Relaxed structures: Fm-3m BaO(100) on Pbam Bi2Al4O9(010)

6 cells of BaO(100) on 2 of Bi2Al4O9(010), with [011] along [100]; the film is strained by −1.4% and −3.0% in the plane and +1.8% along its normal. The learned potential PET-MAD placed the film on the substrate, for up to three pairs of terminations. DFT then relaxed up to 6 Å on each side of the interface, with the rest of the substrate held and the rest of the film rigid, and the same atoms of each slab alone.

The interface (40 Al, 42 Ba, 20 Bi and 132 O atoms), relaxed in r2SCAN+rVV10:
234
Lattice="0 7.6954 0 -11.3532 0 0 0 0 56" pbc="T T F"
Bi -5.781 1.95 7.593
Bi -0.104 1.95 7.593
O -9.682 2.85 7.839
O -4.005 2.85 7.839
O -6.915 3.17 8.766
O -1.239 3.17 8.766
Al -8.535 2.617 9.124
Al -2.858 2.617 9.124
O -11.284 0.734 9.349
O -5.607 0.734 9.349
O -8.466 0.828 9.412
O -2.789 0.828 9.412
Al -9.864 7.62 10.278
Al -7.089 7.638 10.286
Al -4.187 7.62 10.278
Al -1.412 7.638 10.286
O -9.002 3.442 10.594
O -3.326 3.442 10.594
O -8.489 6.432 10.655
O -2.812 6.432 10.655
O -11.327 6.534 10.739
O -5.65 6.534 10.739
Bi -11.226 2.687 11.481
Bi -5.549 2.687 11.481
Al -8.586 4.877 11.496
Al -2.91 4.877 11.496
O -9.907 0.922 11.833
O -7.085 0.934 11.824
O -4.23 0.922 11.833
O -1.408 0.934 11.824
O -7.122 4.781 12.522
O -1.446 4.781 12.522
O -9.967 4.856 12.613
O -4.29 4.856 12.613
Al -8.485 1.151 12.908
Al -2.809 1.151 12.908
Bi -5.738 6.415 12.881
Bi -0.061 6.415 12.881
O -8.523 2.782 13.534
O -2.846 2.782 13.534
O -5.677 2.746 13.668
O 0 2.746 13.668
O -8.515 0 14.223
O -2.838 0 14.223
Al -9.876 3.848 14.223
Al -7.154 3.848 14.223
Al -4.199 3.848 14.223
Al -1.477 3.848 14.223
O -5.677 4.949 14.777
O 0 4.949 14.777
O -8.515 4.905 14.929
O -2.838 4.905 14.929
Al -8.515 6.551 15.536
Al -2.838 6.551 15.536
Bi -5.677 1.285 15.56
Bi 0 1.285 15.56
O -9.932 2.874 15.893
O -7.098 2.874 15.893
O -4.256 2.874 15.893
O -1.421 2.874 15.893
O -9.932 6.722 16.604
O -7.098 6.722 16.604
O -4.256 6.722 16.604
O -1.421 6.722 16.604
Bi -5.677 5.132 16.936
Bi 0 5.132 16.936
Al -8.515 2.703 16.96
Al -2.838 2.703 16.96
O -8.515 1.058 17.568
O -2.838 1.058 17.568
O -5.677 1.102 17.719
O 0 1.102 17.719
Al -9.876 0 18.273
Al -7.154 0 18.273
Al -4.199 0 18.273
Al -1.477 0 18.273
O -8.515 3.848 18.273
O -2.838 3.848 18.273
O -5.677 6.594 18.828
O 0 6.594 18.828
O -8.515 6.638 18.979
O -2.838 6.638 18.979
Bi -5.677 2.563 19.611
Bi 0 2.563 19.611
Al -8.515 4.992 19.587
Al -2.838 4.992 19.587
O -9.932 0.974 19.943
O -7.098 0.974 19.943
O -4.256 0.974 19.943
O -1.421 0.974 19.943
O -9.932 4.821 20.654
O -7.098 4.821 20.654
O -4.256 4.821 20.654
O -1.421 4.821 20.654
Al -8.515 1.145 21.011
Al -2.838 1.145 21.011
Bi -5.677 6.411 20.987
Bi 0 6.411 20.987
O -8.515 2.79 21.619
O -2.838 2.79 21.619
O -5.677 2.746 21.77
O 0 2.746 21.77
O -8.515 0 22.324
O -2.838 0 22.324
Al -9.876 3.848 22.324
Al -7.154 3.848 22.324
Al -4.199 3.848 22.324
Al -1.477 3.848 22.324
O -11.351 4.947 22.912
O -5.68 4.946 22.911
O -8.515 4.893 23.005
O -2.839 4.903 22.997
Al -8.52 6.525 23.596
Al -2.84 6.525 23.605
Bi -5.626 1.33 23.712
Bi -0.052 1.332 23.71
O -9.94 2.856 23.983
O -7.093 2.854 23.983
O -4.239 2.926 24.05
O -1.447 2.922 24.047
O -9.927 6.733 24.665
O -7.113 6.734 24.665
O -4.241 6.699 24.69
O -1.44 6.701 24.691
Al -8.517 2.777 25.05
Bi -11.348 5.066 25.088
Bi -5.697 5.069 25.087
Al -2.841 2.836 25.194
O -8.519 1.185 25.844
O -2.841 1.172 25.844
O -5.67 1.139 25.88
O -0.016 1.137 25.877
O -8.507 4.202 26.019
Al -9.917 7.692 26.219
Al -7.122 7.693 26.218
Al -4.226 7.665 26.251
Al -1.46 7.664 26.253
O -2.821 4.131 26.355
O -11.346 6.677 26.909
O -5.695 6.682 26.913
O -8.519 6.839 27.176
O -2.845 6.846 27.228
Al -8.513 5.049 27.52
Al -2.839 5.115 27.831
O -9.869 4.643 28.555
O -7.163 4.648 28.56
O -4.243 4.843 28.896
O -1.442 4.88 28.915
Bi -11.148 6.114 29.147
Bi -5.867 6.109 29.143
Ba -8.543 3.766 30.892
O -10.58 5.649 31.311
O -6.53 5.676 31.304
Ba -4.667 3.748 31.441
Ba -1.101 3.723 31.404
Ba -8.579 0.109 31.524
O -10.422 1.908 31.717
O -6.748 1.918 31.732
Ba -1.115 0.022 31.818
Ba -4.731 0.058 31.866
O -2.89 1.859 31.892
O -2.924 5.801 31.978
O -8.576 7.604 34.074
Ba -10.422 1.965 34.345
Ba -10.467 5.699 34.31
Ba -6.694 5.703 34.326
Ba -6.75 1.973 34.367
O -4.834 3.805 34.358
O -0.97 3.81 34.374
O -4.835 7.694 34.419
O -0.981 7.688 34.38
Ba -2.896 1.954 34.523
Ba -2.9 5.681 34.481
O -8.58 3.919 34.56
O -10.478 1.901 37.224
O -6.693 1.901 37.224
O -2.909 1.901 37.224
Ba -8.586 3.825 37.224
Ba -4.801 3.825 37.224
Ba -1.017 3.825 37.224
O -10.478 5.749 37.224
O -6.693 5.749 37.224
O -2.909 5.749 37.224
Ba -8.586 7.672 37.224
Ba -4.801 7.672 37.224
Ba -1.017 7.672 37.224
Ba -10.478 1.901 40.03
Ba -6.693 1.901 40.03
Ba -2.909 1.901 40.03
O -8.586 3.825 40.03
O -4.801 3.825 40.03
O -1.017 3.825 40.03
Ba -10.478 5.749 40.03
Ba -6.693 5.749 40.03
Ba -2.909 5.749 40.03
O -8.586 7.672 40.03
O -4.801 7.672 40.03
O -1.017 7.672 40.03
O -10.478 1.901 42.837
O -6.693 1.901 42.837
O -2.909 1.901 42.837
Ba -8.586 3.825 42.837
Ba -4.801 3.825 42.837
Ba -1.017 3.825 42.837
O -10.478 5.749 42.837
O -6.693 5.749 42.837
O -2.909 5.749 42.837
Ba -8.586 7.672 42.837
Ba -4.801 7.672 42.837
Ba -1.017 7.672 42.837
Ba -10.475 1.903 45.656
Ba -6.691 1.903 45.656
Ba -2.906 1.903 45.656
O -8.588 3.829 45.72
O -4.804 3.829 45.72
O -1.02 3.829 45.72
Ba -10.475 5.751 45.656
Ba -6.691 5.751 45.656
Ba -2.906 5.751 45.656
O -8.588 7.676 45.72
O -4.804 7.676 45.72
O -1.02 7.676 45.72
O -10.48 1.895 48.277
O -6.695 1.895 48.277
O -2.911 1.895 48.277
O -10.48 5.742 48.277
O -6.695 5.742 48.277
O -2.911 5.742 48.277
Ba -8.584 3.823 48.443
Ba -4.8 3.823 48.443
Ba -1.016 3.823 48.443
Ba -8.584 7.671 48.443
Ba -4.8 7.671 48.443
Ba -1.016 7.671 48.443

The strained slab of Fm-3m BaO(100) alone (42 Ba and 42 O atoms), relaxed in r2SCAN+rVV10:
84
Lattice="0 7.6954 0 -11.3532 0 0 0 0 30.24" pbc="T T F"
Ba -8.63 3.785 6.72
Ba -4.845 3.786 6.72
Ba -1.06 3.785 6.72
Ba -8.63 7.633 6.721
Ba -4.845 7.633 6.719
Ba -1.06 7.632 6.719
O -10.523 1.858 6.877
O -6.739 1.858 6.877
O -2.954 1.856 6.877
O -10.524 5.705 6.877
O -6.739 5.704 6.877
O -2.954 5.706 6.877
O -8.63 3.785 9.405
O -4.845 3.785 9.404
O -1.061 3.785 9.403
O -8.63 7.633 9.403
O -4.846 7.633 9.404
O -1.061 7.633 9.406
Ba -10.522 1.861 9.501
Ba -6.737 1.861 9.5
Ba -2.953 1.86 9.5
Ba -10.522 5.708 9.501
Ba -6.737 5.708 9.501
Ba -2.953 5.709 9.501
O -10.521 1.86 12.319
O -6.737 1.86 12.319
O -2.952 1.86 12.319
Ba -8.629 3.784 12.319
Ba -4.845 3.784 12.319
Ba -1.06 3.784 12.319
O -10.521 5.708 12.319
O -6.737 5.708 12.319
O -2.952 5.708 12.319
Ba -8.629 7.632 12.319
Ba -4.845 7.632 12.319
Ba -1.06 7.632 12.319
Ba -10.521 1.86 15.126
Ba -6.737 1.86 15.126
Ba -2.952 1.86 15.126
O -8.629 3.784 15.126
O -4.845 3.784 15.126
O -1.06 3.784 15.126
Ba -10.521 5.708 15.126
Ba -6.737 5.708 15.126
Ba -2.952 5.708 15.126
O -8.629 7.632 15.126
O -4.845 7.632 15.126
O -1.06 7.632 15.126
O -10.521 1.86 17.932
O -6.737 1.86 17.932
O -2.952 1.86 17.932
Ba -8.629 3.784 17.932
Ba -4.845 3.784 17.932
Ba -1.06 3.784 17.932
O -10.521 5.708 17.932
O -6.737 5.708 17.932
O -2.952 5.708 17.932
Ba -8.629 7.632 17.932
Ba -4.845 7.632 17.932
Ba -1.06 7.632 17.932
Ba -10.519 1.863 20.751
Ba -6.734 1.863 20.751
Ba -2.95 1.863 20.751
O -8.632 3.788 20.815
O -4.847 3.788 20.815
O -1.063 3.788 20.815
Ba -10.519 5.71 20.751
Ba -6.734 5.71 20.751
Ba -2.95 5.71 20.751
O -8.632 7.636 20.815
O -4.847 7.636 20.815
O -1.063 7.636 20.815
O -10.523 1.854 23.372
O -6.739 1.854 23.372
O -2.954 1.854 23.372
O -10.523 5.702 23.372
O -6.739 5.702 23.372
O -2.954 5.702 23.372
Ba -8.628 3.782 23.538
Ba -4.843 3.782 23.538
Ba -1.059 3.782 23.538
Ba -8.628 7.63 23.538
Ba -4.843 7.63 23.538
Ba -1.059 7.63 23.538
